Relaxed structures from a DFT study of O2 adsorbed on TiN(111), with a full layer of O in the places of the next N, and H on one O in three

They can include metastable forms and reference structures, such as a clean host or a free molecule. Learned potentials proposed many of the starting structures, and made any amorphous part.

A slab (H4N36O26Ti48), relaxed in r2SCAN+rVV10 with the first 48 atoms held:
114
Lattice="10.3475 0 0 -5.1737 8.9612 0 0 0 27" pbc="T T F"
O 1.725 0 5
O 6.898 0 5
O -0.862 1.494 5
O 4.311 1.494 5
O 1.725 2.987 5
O 6.898 2.987 5
O -0.862 4.481 5
O 4.311 4.481 5
O -3.449 5.974 5
O 1.725 5.974 5
O -0.862 7.468 5
O 4.311 7.468 5
Ti 3.449 0 5.95
Ti 8.623 0 5.95
Ti 0.862 1.494 5.95
Ti 6.036 1.494 5.95
Ti -1.725 2.987 5.95
Ti 3.449 2.987 5.95
Ti 0.862 4.481 5.95
Ti 6.036 4.481 5.95
Ti -1.725 5.974 5.95
Ti 3.449 5.974 5.95
Ti -4.311 7.468 5.95
Ti 0.862 7.468 5.95
N 0 0 7.17
N 5.174 0 7.17
N 2.587 1.494 7.17
N 7.761 1.494 7.17
N 0 2.987 7.17
N 5.174 2.987 7.17
N -2.587 4.481 7.17
N 2.587 4.481 7.17
N 0 5.974 7.17
N 5.174 5.974 7.17
N -2.587 7.468 7.17
N 2.587 7.468 7.17
Ti 1.725 0 8.389
Ti 6.898 0 8.389
Ti -0.862 1.494 8.389
Ti 4.311 1.494 8.389
Ti 1.725 2.987 8.389
Ti 6.898 2.987 8.389
Ti -0.862 4.481 8.389
Ti 4.311 4.481 8.389
Ti -3.449 5.974 8.389
Ti 1.725 5.974 8.389
Ti -0.862 7.468 8.389
Ti 4.311 7.468 8.389
N 0.868 1.493 9.619
N 6.027 1.496 9.619
N -1.717 2.986 9.618
N 3.456 2.981 9.619
N 0.87 4.459 9.602
N 6.043 4.493 9.594
N -1.723 5.983 9.614
N 3.444 5.98 9.618
N -4.304 7.474 9.614
N 0.859 7.472 9.619
N -1.727 8.957 9.611
N 3.427 8.957 9.602
Ti 7.742 1.487 10.838
Ti 5.203 3.037 10.819
Ti -2.583 4.491 10.824
Ti 2.59 4.461 10.838
Ti 0.021 5.93 10.792
Ti 5.181 5.983 10.824
Ti 5.125 8.958 10.792
Ti 5.125 0.012 10.882
Ti 2.621 1.458 10.882
Ti 0.02 2.974 10.864
Ti -2.564 7.507 10.899
Ti 2.565 7.478 10.864
N 4.34 1.544 12.03
N -0.852 7.43 12.032
N -3.487 8.952 12.032
N -0.856 1.5 12.07
N 1.716 2.984 12.071
N 6.882 2.991 12.066
N -0.851 4.475 12.066
N 4.323 4.469 12.066
N -3.443 5.984 12.05
N 1.727 5.983 12.07
N 4.3 7.475 12.066
N 1.726 8.953 12.071
Ti 0.937 1.403 13.212
Ti 6.019 1.42 13.215
Ti 3.394 2.935 13.215
Ti -1.674 5.956 13.206
Ti 0.747 7.487 13.212
Ti 5.995 7.502 13.206
Ti 8.675 0.093 13.283
Ti 8.534 3.003 13.254
Ti 0.916 4.572 13.283
Ti 6.082 4.56 13.257
Ti 3.507 5.905 13.254
O 7.755 1.499 14.243
O 2.594 4.479 14.243
O -2.588 4.495 14.254
O -0.01 5.973 14.256
O 5.187 5.981 14.254
O 5.177 8.952 14.256
O 2.545 1.526 14.371
O -0.003 2.987 14.359
O 5.173 2.986 14.394
O 2.588 7.465 14.359
O 0.049 8.941 14.371
O -2.618 7.414 14.509
Ti 3.554 0.182 15.198
H 0.002 2.955 15.322
H -2.891 6.942 15.311
H 2.558 7.453 15.322
H 5.203 3.038 15.356
O 3.892 0.765 16.875
O -2.008 8.466 16.862

A slab (H4N36O26Ti48), relaxed in r2SCAN+rVV10 with the first 48 atoms held:
114
Lattice="10.3475 0 0 -5.1737 8.9612 0 0 0 27" pbc="T T F"
O 1.725 0 5
O 6.898 0 5
O -0.862 1.494 5
O 4.311 1.494 5
O 1.725 2.987 5
O 6.898 2.987 5
O -0.862 4.481 5
O 4.311 4.481 5
O -3.449 5.974 5
O 1.725 5.974 5
O -0.862 7.468 5
O 4.311 7.468 5
Ti 3.449 0 5.95
Ti 8.623 0 5.95
Ti 0.862 1.494 5.95
Ti 6.036 1.494 5.95
Ti -1.725 2.987 5.95
Ti 3.449 2.987 5.95
Ti 0.862 4.481 5.95
Ti 6.036 4.481 5.95
Ti -1.725 5.974 5.95
Ti 3.449 5.974 5.95
Ti -4.311 7.468 5.95
Ti 0.862 7.468 5.95
N 0 0 7.17
N 5.174 0 7.17
N 2.587 1.494 7.17
N 7.761 1.494 7.17
N 0 2.987 7.17
N 5.174 2.987 7.17
N -2.587 4.481 7.17
N 2.587 4.481 7.17
N 0 5.974 7.17
N 5.174 5.974 7.17
N -2.587 7.468 7.17
N 2.587 7.468 7.17
Ti 1.725 0 8.389
Ti 6.898 0 8.389
Ti -0.862 1.494 8.389
Ti 4.311 1.494 8.389
Ti 1.725 2.987 8.389
Ti 6.898 2.987 8.389
Ti -0.862 4.481 8.389
Ti 4.311 4.481 8.389
Ti -3.449 5.974 8.389
Ti 1.725 5.974 8.389
Ti -0.862 7.468 8.389
Ti 4.311 7.468 8.389
N 0.863 1.487 9.62
N 6.036 1.503 9.618
N -1.709 2.97 9.603
N 3.464 3.005 9.602
N 0.863 4.474 9.617
N 6.035 4.487 9.618
N -1.731 5.979 9.613
N 3.452 5.983 9.619
N -4.306 7.468 9.613
N 0.848 7.468 9.597
N -1.734 8.958 9.611
N 3.452 8.954 9.617
Ti 2.615 1.532 10.791
Ti 7.776 1.48 10.842
Ti -2.557 4.441 10.793
Ti 2.605 4.493 10.841
Ti -0.011 5.974 10.828
Ti 2.531 7.473 10.817
Ti -0.011 8.96 10.824
Ti 0.007 2.966 10.861
Ti 5.181 3.016 10.863
Ti 5.189 6.022 10.886
Ti -2.628 7.471 10.895
Ti 5.19 8.915 10.88
N 1.753 0.026 12.034
N -3.421 5.945 12.032
N 4.25 7.469 12.029
N -0.855 1.498 12.069
N 4.312 1.505 12.065
N 1.716 2.986 12.07
N 6.89 2.989 12.07
N -0.861 4.47 12.067
N 4.321 4.477 12.071
N 1.729 5.989 12.065
N -0.873 7.468 12.052
N 1.731 8.947 12.066
Ti 8.701 0.027 13.22
Ti 3.442 0.055 13.212
Ti 0.908 1.389 13.212
Ti 6.081 4.59 13.217
Ti -1.73 5.925 13.206
Ti 3.523 5.952 13.214
Ti 0.778 7.475 13.25
Ti 6.075 1.411 13.258
Ti 3.352 2.989 13.274
Ti 8.527 2.995 13.273
Ti 0.896 4.571 13.264
O 7.756 1.484 14.241
O 2.581 4.486 14.243
O 2.591 1.487 14.256
O -2.585 4.487 14.256
O -0.016 5.981 14.253
O -0.017 8.952 14.253
O -0.008 0.052 14.371
O 0 2.988 14.362
O 5.174 2.984 14.361
O 5.165 5.923 14.37
O 2.59 7.466 14.393
O -2.525 7.469 14.514
Ti 5.826 7.467 15.199
H 0.018 2.959 15.325
H 5.188 3 15.324
H -1.979 7.463 15.315
H 2.527 7.461 15.355
O -3.75 7.469 16.867
O 5.143 7.466 16.872

A slab (H4N36O26Ti48), relaxed in r2SCAN+rVV10 with the first 48 atoms held:
114
Lattice="10.3475 0 0 -5.1737 8.9612 0 0 0 27" pbc="T T F"
O 1.725 0 5
O 6.898 0 5
O -0.862 1.494 5
O 4.311 1.494 5
O 1.725 2.987 5
O 6.898 2.987 5
O -0.862 4.481 5
O 4.311 4.481 5
O -3.449 5.974 5
O 1.725 5.974 5
O -0.862 7.468 5
O 4.311 7.468 5
Ti 3.449 0 5.95
Ti 8.623 0 5.95
Ti 0.862 1.494 5.95
Ti 6.036 1.494 5.95
Ti -1.725 2.987 5.95
Ti 3.449 2.987 5.95
Ti 0.862 4.481 5.95
Ti 6.036 4.481 5.95
Ti -1.725 5.974 5.95
Ti 3.449 5.974 5.95
Ti -4.311 7.468 5.95
Ti 0.862 7.468 5.95
N 0 0 7.17
N 5.174 0 7.17
N 2.587 1.494 7.17
N 7.761 1.494 7.17
N 0 2.987 7.17
N 5.174 2.987 7.17
N -2.587 4.481 7.17
N 2.587 4.481 7.17
N 0 5.974 7.17
N 5.174 5.974 7.17
N -2.587 7.468 7.17
N 2.587 7.468 7.17
Ti 1.725 0 8.389
Ti 6.898 0 8.389
Ti -0.862 1.494 8.389
Ti 4.311 1.494 8.389
Ti 1.725 2.987 8.389
Ti 6.898 2.987 8.389
Ti -0.862 4.481 8.389
Ti 4.311 4.481 8.389
Ti -3.449 5.974 8.389
Ti 1.725 5.974 8.389
Ti -0.862 7.468 8.389
Ti 4.311 7.468 8.389
N 0.87 1.49 9.618
N 6.028 1.498 9.619
N -1.717 2.986 9.62
N 3.457 2.983 9.619
N 0.868 4.459 9.602
N 6.045 4.496 9.598
N -1.723 5.982 9.612
N 3.445 5.981 9.62
N -4.305 7.473 9.613
N 0.855 7.473 9.617
N -1.727 8.957 9.609
N 3.428 8.956 9.603
Ti 7.745 1.483 10.841
Ti 5.204 3.039 10.819
Ti -2.579 4.493 10.831
Ti 2.586 4.465 10.839
Ti 0.024 5.929 10.795
Ti 5.181 5.988 10.832
Ti 5.123 8.96 10.798
Ti 5.125 0.02 10.876
Ti 2.627 1.462 10.876
Ti 0.027 2.962 10.859
Ti -2.567 7.503 10.899
Ti 2.551 7.481 10.859
N 4.339 1.542 12.029
N -0.847 7.423 12.018
N -3.491 8.954 12.023
N -0.854 1.501 12.07
N 1.716 2.988 12.068
N 6.88 2.99 12.067
N -0.852 4.478 12.068
N 4.324 4.47 12.066
N -3.442 5.984 12.052
N 1.726 5.987 12.069
N 4.305 7.477 12.069
N 1.727 8.954 12.07
Ti 0.93 1.406 13.2
Ti 6.021 1.424 13.213
Ti 3.397 2.948 13.208
Ti 8.537 2.995 13.25
Ti 3.5 5.909 13.249
Ti -4.293 7.491 13.25
Ti 0.748 7.482 13.198
Ti 8.694 0.083 13.284
Ti 0.899 4.582 13.282
Ti 6.087 4.57 13.266
Ti -1.713 5.996 13.252
O 7.754 1.49 14.244
O -2.582 4.475 14.249
O 2.587 4.481 14.242
O -0.011 5.981 14.265
O 5.168 5.978 14.251
O -5.161 8.954 14.271
O 5.167 0 14.376
O 2.582 1.529 14.381
O 0.003 2.985 14.36
O 5.177 2.994 14.38
O -2.605 7.414 14.389
O 2.578 7.47 14.361
Ti -1.76 8.947 14.953
H 0.009 2.947 15.322
H 5.191 3.025 15.343
H 2.544 7.449 15.323
O -2.948 8.928 16.774
O -1.481 8.899 16.801
H -3.174 7.998 16.941

A slab (H4N36O26Ti48), relaxed in rev-vdW-DF2 with the first 48 atoms held:
114
Lattice="10.362 0 0 -5.181 8.9737 0 0 0 27.0378" pbc="T T F"
O 1.727 0 5.007
O 6.908 0 5.007
O -0.863 1.496 5.007
O 4.317 1.496 5.007
O 1.727 2.991 5.007
O 6.908 2.991 5.007
O -0.863 4.487 5.007
O 4.317 4.487 5.007
O -3.454 5.982 5.007
O 1.727 5.982 5.007
O -0.863 7.479 5.007
O 4.317 7.479 5.007
Ti 3.454 0 5.958
Ti 8.635 0 5.958
Ti 0.863 1.496 5.958
Ti 6.045 1.496 5.958
Ti -1.727 2.991 5.958
Ti 3.454 2.991 5.958
Ti 0.863 4.487 5.958
Ti 6.045 4.487 5.958
Ti -1.727 5.982 5.958
Ti 3.454 5.982 5.958
Ti -4.317 7.479 5.958
Ti 0.863 7.479 5.958
N 0 0 7.18
N 5.181 0 7.18
N 2.591 1.496 7.18
N 7.772 1.496 7.18
N 0 2.991 7.18
N 5.181 2.991 7.18
N -2.591 4.487 7.18
N 2.591 4.487 7.18
N 0 5.982 7.18
N 5.181 5.982 7.18
N -2.591 7.479 7.18
N 2.591 7.479 7.18
Ti 1.727 0 8.401
Ti 6.908 0 8.401
Ti -0.863 1.496 8.401
Ti 4.317 1.496 8.401
Ti 1.727 2.991 8.401
Ti 6.908 2.991 8.401
Ti -0.863 4.487 8.401
Ti 4.317 4.487 8.401
Ti -3.454 5.982 8.401
Ti 1.727 5.982 8.401
Ti -0.863 7.479 8.401
Ti 4.317 7.479 8.401
N 0.87 1.496 9.632
N 6.036 1.498 9.633
N -1.72 2.99 9.631
N 3.46 2.986 9.633
N 0.871 4.466 9.616
N 6.052 4.5 9.608
N -1.726 5.992 9.627
N 3.449 5.988 9.631
N -4.311 7.484 9.627
N 0.86 7.483 9.632
N -1.729 8.97 9.624
N 3.432 8.97 9.616
Ti 5.209 3.039 10.834
Ti -2.587 4.496 10.84
Ti 0.021 5.941 10.809
Ti 5.187 5.991 10.84
Ti 5.135 8.971 10.809
Ti 5.136 0.012 10.893
Ti 2.623 1.463 10.893
Ti 7.755 1.49 10.854
Ti 0.018 2.98 10.879
Ti 2.594 4.47 10.854
Ti -2.569 7.515 10.911
Ti 2.571 7.489 10.879
N 4.344 1.542 12.048
N -0.856 1.503 12.085
N 1.72 2.988 12.087
N 6.891 2.994 12.082
N -0.852 4.482 12.081
N 4.328 4.474 12.082
N -3.447 5.994 12.065
N 1.73 5.993 12.085
N -0.855 7.445 12.05
N 4.307 7.485 12.081
N -3.487 8.964 12.05
N 1.727 8.966 12.087
Ti 0.935 1.405 13.231
Ti 6.027 1.424 13.234
Ti 3.401 2.94 13.234
Ti -1.676 5.964 13.223
Ti 0.749 7.495 13.231
Ti 6.003 7.513 13.223
Ti 8.685 0.091 13.298
Ti 8.547 3.007 13.274
Ti 0.917 4.576 13.298
Ti 6.09 4.566 13.273
Ti 3.512 5.914 13.274
O 7.766 1.501 14.271
O -2.592 4.502 14.281
O 2.598 4.484 14.271
O -0.009 5.982 14.282
O 5.195 5.989 14.281
O -5.177 8.966 14.282
O 2.55 1.526 14.395
O -0.003 2.992 14.387
O 5.181 2.992 14.419
O 2.592 7.476 14.387
O 0.046 8.954 14.395
O -2.623 7.422 14.54
Ti 3.559 0.181 15.24
H -2.905 6.934 15.341
H 0.003 2.965 15.361
H 5.213 3.047 15.392
H 2.566 7.468 15.361
O 3.893 0.76 16.931
O -2.018 8.467 16.913

A slab (H4N36O26Ti48), relaxed in vdW-DF2 with the first 48 atoms held:
114
Lattice="10.6041 0 0 -5.3021 9.1834 0 0 0 27.6696" pbc="T T F"
O 1.768 0 5.124
O 7.069 0 5.124
O -0.883 1.531 5.124
O 4.418 1.531 5.124
O 1.768 3.061 5.124
O 7.069 3.061 5.124
O -0.883 4.592 5.124
O 4.418 4.592 5.124
O -3.535 6.122 5.124
O 1.768 6.122 5.124
O -0.883 7.653 5.124
O 4.418 7.653 5.124
Ti 3.534 0 6.098
Ti 8.837 0 6.098
Ti 0.883 1.531 6.098
Ti 6.186 1.531 6.098
Ti -1.768 3.061 6.098
Ti 3.534 3.061 6.098
Ti 0.883 4.592 6.098
Ti 6.186 4.592 6.098
Ti -1.768 6.122 6.098
Ti 3.534 6.122 6.098
Ti -4.418 7.653 6.098
Ti 0.883 7.653 6.098
N 0 0 7.348
N 5.302 0 7.348
N 2.651 1.531 7.348
N 7.953 1.531 7.348
N 0 3.061 7.348
N 5.302 3.061 7.348
N -2.651 4.592 7.348
N 2.651 4.592 7.348
N 0 6.122 7.348
N 5.302 6.122 7.348
N -2.651 7.653 7.348
N 2.651 7.653 7.348
Ti 1.768 0 8.597
Ti 7.069 0 8.597
Ti -0.883 1.531 8.597
Ti 4.418 1.531 8.597
Ti 1.768 3.061 8.597
Ti 7.069 3.061 8.597
Ti -0.883 4.592 8.597
Ti 4.418 4.592 8.597
Ti -3.535 6.122 8.597
Ti 1.768 6.122 8.597
Ti -0.883 7.653 8.597
Ti 4.418 7.653 8.597
N 0.892 4.568 9.839
N 6.194 4.605 9.829
N -1.764 6.132 9.849
N -4.412 7.66 9.849
N -1.771 9.178 9.847
N 3.51 9.178 9.839
N 0.888 1.53 9.856
N 6.177 1.534 9.855
N -1.76 3.059 9.857
N 3.542 3.055 9.855
N 3.529 6.128 9.857
N 0.88 7.656 9.856
Ti 7.926 1.521 11.099
Ti 0.024 3.041 11.141
Ti 5.338 3.123 11.088
Ti -2.644 4.606 11.082
Ti 2.656 4.564 11.099
Ti 0.022 6.071 11.051
Ti 5.311 6.136 11.082
Ti 2.621 7.664 11.141
Ti 5.246 9.177 11.051
Ti 5.243 0.015 11.154
Ti 2.693 1.487 11.154
Ti -2.623 7.701 11.183
N 4.456 1.596 12.314
N -3.529 6.133 12.345
N -0.866 7.606 12.319
N -3.584 9.175 12.319
N -0.879 1.534 12.368
N 1.761 3.056 12.369
N 7.056 3.067 12.362
N -0.872 4.587 12.362
N 4.43 4.583 12.362
N 1.767 6.128 12.368
N 4.408 7.66 12.362
N 1.766 9.175 12.369
Ti 0.979 1.431 13.539
Ti 6.159 1.442 13.542
Ti 3.471 2.993 13.542
Ti -1.713 6.105 13.531
Ti 0.749 7.686 13.539
Ti 6.144 7.691 13.531
Ti 8.904 0.111 13.627
Ti 8.735 3.081 13.582
Ti 0.945 4.705 13.627
Ti 6.239 4.684 13.589
Ti 3.602 6.044 13.582
O 7.945 1.535 14.576
O -2.653 4.608 14.587
O 2.658 4.587 14.576
O -0.011 6.121 14.593
O 5.316 6.129 14.587
O 5.306 9.174 14.593
O 2.627 1.537 14.715
O 0.001 3.063 14.698
O 5.304 3.065 14.73
O 2.652 7.655 14.698
O 0.018 9.166 14.715
O -2.68 7.603 14.875
Ti 3.644 0.19 15.608
H -0.001 3.031 15.669
H 5.332 3.113 15.701
H -2.958 7.123 15.679
H 2.625 7.638 15.669
O 4.005 0.814 17.308
O -2.053 8.685 17.312

A slab (H4N36O26Ti48), relaxed in RPBE with the first 48 atoms held:
114
Lattice="10.4686 0 0 -5.2343 9.066 0 0 0 27.3159" pbc="T T F"
O 1.745 0 5.059
O 6.979 0 5.059
O -0.872 1.512 5.059
O 4.361 1.512 5.059
O 1.745 3.022 5.059
O 6.979 3.022 5.059
O -0.872 4.533 5.059
O 4.361 4.533 5.059
O -3.489 6.044 5.059
O 1.745 6.044 5.059
O -0.872 7.555 5.059
O 4.361 7.555 5.059
Ti 3.489 0 6.02
Ti 8.724 0 6.02
Ti 0.872 1.512 6.02
Ti 6.107 1.512 6.02
Ti -1.745 3.022 6.02
Ti 3.489 3.022 6.02
Ti 0.872 4.533 6.02
Ti 6.107 4.533 6.02
Ti -1.745 6.044 6.02
Ti 3.489 6.044 6.02
Ti -4.361 7.555 6.02
Ti 0.872 7.555 6.02
N 0 0 7.254
N 5.234 0 7.254
N 2.617 1.512 7.254
N 7.852 1.512 7.254
N 0 3.022 7.254
N 5.234 3.022 7.254
N -2.617 4.533 7.254
N 2.617 4.533 7.254
N 0 6.044 7.254
N 5.234 6.044 7.254
N -2.617 7.555 7.254
N 2.617 7.555 7.254
Ti 1.745 0 8.487
Ti 6.979 0 8.487
Ti -0.872 1.512 8.487
Ti 4.361 1.512 8.487
Ti 1.745 3.022 8.487
Ti 6.979 3.022 8.487
Ti -0.872 4.533 8.487
Ti 4.361 4.533 8.487
Ti -3.489 6.044 8.487
Ti 1.745 6.044 8.487
Ti -0.872 7.555 8.487
Ti 4.361 7.555 8.487
N 0.877 1.511 9.731
N 6.098 1.514 9.731
N -1.737 3.021 9.73
N 3.497 3.017 9.731
N 0.88 4.511 9.714
N 6.114 4.546 9.706
N -1.742 6.053 9.725
N 3.485 6.05 9.73
N -4.356 7.562 9.725
N 0.87 7.559 9.731
N -1.747 9.062 9.724
N 3.466 9.062 9.714
Ti 5.265 3.075 10.95
Ti -2.612 4.544 10.947
Ti 0.021 6 10.917
Ti 5.241 6.054 10.947
Ti 5.186 9.063 10.917
Ti 5.185 0.014 11.007
Ti 2.654 1.476 11.007
Ti 7.832 1.504 10.963
Ti 0.022 3.008 10.998
Ti 2.621 4.513 10.963
Ti -2.595 7.593 11.029
Ti 2.594 7.567 10.998
N -0.864 1.518 12.212
N 4.391 1.561 12.169
N 1.74 3.016 12.215
N 6.963 3.025 12.207
N -0.861 4.529 12.206
N 4.372 4.521 12.207
N -3.482 6.058 12.19
N 1.747 6.055 12.212
N -0.862 7.519 12.172
N 4.352 7.563 12.206
N -3.526 9.057 12.172
N 1.742 9.059 12.215
Ti 8.783 0.106 13.437
Ti 0.955 1.412 13.365
Ti 6.088 1.43 13.366
Ti 3.428 2.965 13.366
Ti 8.624 3.04 13.405
Ti 0.934 4.637 13.437
Ti 6.161 4.627 13.405
Ti -1.688 6.02 13.353
Ti 3.555 5.967 13.405
Ti 0.745 7.577 13.365
Ti 6.057 7.593 13.353
O 7.85 1.517 14.413
O -2.62 4.546 14.423
O 2.623 4.535 14.413
O -0.009 6.043 14.425
O 5.247 6.048 14.423
O 5.237 9.058 14.425
O -0.004 3.028 14.533
O 2.624 7.555 14.533
O 2.583 1.535 14.55
O 5.236 3.026 14.564
O 0.038 9.049 14.55
O -2.643 7.51 14.706
Ti 3.605 0.199 15.43
H -0.004 3.002 15.503
H 5.271 3.086 15.532
H -2.926 7.021 15.5
H 2.602 7.542 15.503
O 3.947 0.791 17.125
O -2.021 8.585 17.121

A slab (H4N36O26Ti48), relaxed in rev-vdW-DF2 with the first 48 atoms held:
114
Lattice="10.362 0 0 -5.181 8.9737 0 0 0 27.0378" pbc="T T F"
O 1.727 0 5.007
O 6.908 0 5.007
O -0.863 1.496 5.007
O 4.317 1.496 5.007
O 1.727 2.991 5.007
O 6.908 2.991 5.007
O -0.863 4.487 5.007
O 4.317 4.487 5.007
O -3.454 5.982 5.007
O 1.727 5.982 5.007
O -0.863 7.479 5.007
O 4.317 7.479 5.007
Ti 3.454 0 5.958
Ti 8.635 0 5.958
Ti 0.863 1.496 5.958
Ti 6.045 1.496 5.958
Ti -1.727 2.991 5.958
Ti 3.454 2.991 5.958
Ti 0.863 4.487 5.958
Ti 6.045 4.487 5.958
Ti -1.727 5.982 5.958
Ti 3.454 5.982 5.958
Ti -4.317 7.479 5.958
Ti 0.863 7.479 5.958
N 0 0 7.18
N 5.181 0 7.18
N 2.591 1.496 7.18
N 7.772 1.496 7.18
N 0 2.991 7.18
N 5.181 2.991 7.18
N -2.591 4.487 7.18
N 2.591 4.487 7.18
N 0 5.982 7.18
N 5.181 5.982 7.18
N -2.591 7.479 7.18
N 2.591 7.479 7.18
Ti 1.727 0 8.401
Ti 6.908 0 8.401
Ti -0.863 1.496 8.401
Ti 4.317 1.496 8.401
Ti 1.727 2.991 8.401
Ti 6.908 2.991 8.401
Ti -0.863 4.487 8.401
Ti 4.317 4.487 8.401
Ti -3.454 5.982 8.401
Ti 1.727 5.982 8.401
Ti -0.863 7.479 8.401
Ti 4.317 7.479 8.401
N 0.872 1.493 9.631
N 6.037 1.5 9.632
N -1.72 2.991 9.633
N 3.461 2.988 9.632
N 0.87 4.466 9.615
N 6.053 4.502 9.611
N -1.726 5.99 9.626
N 3.45 5.99 9.632
N -4.312 7.484 9.626
N 0.857 7.484 9.631
N -1.729 8.97 9.623
N 3.433 8.969 9.616
Ti 5.209 3.041 10.834
Ti -2.582 4.498 10.846
Ti 0.023 5.94 10.81
Ti 5.187 5.996 10.847
Ti 5.133 8.973 10.814
Ti 5.136 0.019 10.887
Ti 2.628 1.467 10.887
Ti 7.758 1.487 10.856
Ti 0.025 2.97 10.872
Ti 2.59 4.474 10.854
Ti -2.571 7.512 10.909
Ti 2.559 7.491 10.873
N 4.342 1.54 12.046
N -0.851 7.438 12.036
N -3.491 8.967 12.04
N -0.854 1.504 12.084
N 1.719 2.992 12.083
N 6.89 2.994 12.082
N -0.854 4.485 12.083
N 4.329 4.476 12.08
N -3.447 5.993 12.066
N 1.729 5.996 12.083
N 4.312 7.487 12.084
N 1.729 8.967 12.085
Ti 0.929 1.408 13.218
Ti 6.031 1.43 13.229
Ti 3.403 2.955 13.226
Ti 0.751 7.489 13.215
Ti 8.703 0.081 13.299
Ti 8.55 2.999 13.268
Ti 0.901 4.585 13.297
Ti 6.095 4.576 13.281
Ti 3.504 5.918 13.267
Ti -1.714 6.003 13.268
Ti -4.301 7.502 13.265
O 7.766 1.492 14.271
O -2.587 4.482 14.275
O 2.59 4.487 14.269
O -0.01 5.99 14.29
O 5.176 5.985 14.278
O -5.168 8.968 14.295
O 5.175 0.001 14.398
O 2.585 1.532 14.405
O 0.003 2.989 14.386
O 5.184 2.998 14.405
O -2.609 7.424 14.415
O 2.583 7.481 14.387
Ti -1.76 8.959 14.987
H 0.01 2.955 15.359
H 5.201 3.03 15.377
H 2.551 7.462 15.359
O -2.953 8.943 16.836
O -1.474 8.91 16.846
H -3.182 8.002 17.002

A slab (H4N36O26Ti48), relaxed in vdW-DF2 with the first 48 atoms held:
114
Lattice="10.6041 0 0 -5.3021 9.1834 0 0 0 27.6696" pbc="T T F"
O 1.768 0 5.124
O 7.069 0 5.124
O -0.883 1.531 5.124
O 4.418 1.531 5.124
O 1.768 3.061 5.124
O 7.069 3.061 5.124
O -0.883 4.592 5.124
O 4.418 4.592 5.124
O -3.535 6.122 5.124
O 1.768 6.122 5.124
O -0.883 7.653 5.124
O 4.418 7.653 5.124
Ti 3.534 0 6.098
Ti 8.837 0 6.098
Ti 0.883 1.531 6.098
Ti 6.186 1.531 6.098
Ti -1.768 3.061 6.098
Ti 3.534 3.061 6.098
Ti 0.883 4.592 6.098
Ti 6.186 4.592 6.098
Ti -1.768 6.122 6.098
Ti 3.534 6.122 6.098
Ti -4.418 7.653 6.098
Ti 0.883 7.653 6.098
N 0 0 7.348
N 5.302 0 7.348
N 2.651 1.531 7.348
N 7.953 1.531 7.348
N 0 3.061 7.348
N 5.302 3.061 7.348
N -2.651 4.592 7.348
N 2.651 4.592 7.348
N 0 6.122 7.348
N 5.302 6.122 7.348
N -2.651 7.653 7.348
N 2.651 7.653 7.348
Ti 1.768 0 8.597
Ti 7.069 0 8.597
Ti -0.883 1.531 8.597
Ti 4.418 1.531 8.597
Ti 1.768 3.061 8.597
Ti 7.069 3.061 8.597
Ti -0.883 4.592 8.597
Ti 4.418 4.592 8.597
Ti -3.535 6.122 8.597
Ti 1.768 6.122 8.597
Ti -0.883 7.653 8.597
Ti 4.418 7.653 8.597
N 0.89 4.568 9.839
N 6.196 4.61 9.835
N -1.765 6.13 9.848
N -4.413 7.659 9.848
N -1.771 9.178 9.844
N 3.511 9.178 9.84
N 0.891 1.526 9.854
N 6.178 1.536 9.855
N -1.76 3.06 9.86
N 3.543 3.058 9.855
N 3.53 6.13 9.86
N 0.876 7.657 9.853
Ti 5.241 0.026 11.145
Ti 2.702 1.492 11.146
Ti 7.93 1.518 11.101
Ti 0.036 3.026 11.132
Ti 5.34 3.128 11.091
Ti -2.636 4.609 11.094
Ti 2.652 4.569 11.1
Ti 0.024 6.068 11.054
Ti 5.311 6.146 11.095
Ti 2.602 7.668 11.132
Ti 5.243 9.177 11.057
Ti -2.626 7.697 11.182
N 4.454 1.595 12.312
N -3.527 6.134 12.349
N -0.859 7.598 12.302
N -3.591 9.178 12.306
N -0.876 1.536 12.369
N 1.763 3.06 12.364
N 7.054 3.067 12.365
N -0.87 4.589 12.365
N 4.432 4.585 12.364
N 1.768 6.134 12.367
N 4.41 7.665 12.366
N 1.766 9.178 12.365
Ti 0.972 1.435 13.522
Ti 6.164 1.448 13.538
Ti 3.472 3.007 13.537
Ti 0.754 7.678 13.517
Ti 8.931 0.095 13.63
Ti 8.738 3.074 13.58
Ti 0.92 4.719 13.627
Ti 6.244 4.696 13.601
Ti 3.596 6.049 13.579
Ti -1.763 6.159 13.587
Ti -4.384 7.678 13.585
O 7.946 1.523 14.574
O -2.643 4.591 14.585
O 2.649 4.59 14.572
O -0.012 6.133 14.604
O 5.299 6.131 14.588
O -5.286 9.178 14.608
O 5.264 0.003 14.719
O 2.663 1.54 14.725
O 0.008 3.061 14.699
O 5.307 3.072 14.719
O -2.652 7.627 14.739
O 2.642 7.662 14.7
Ti -1.796 9.172 15.374
H 0.013 3.021 15.669
H 5.319 3.096 15.689
H 2.608 7.64 15.67
O 2.263 0.006 17.274
O -1.505 9.16 17.262
H -3.241 8.264 17.52
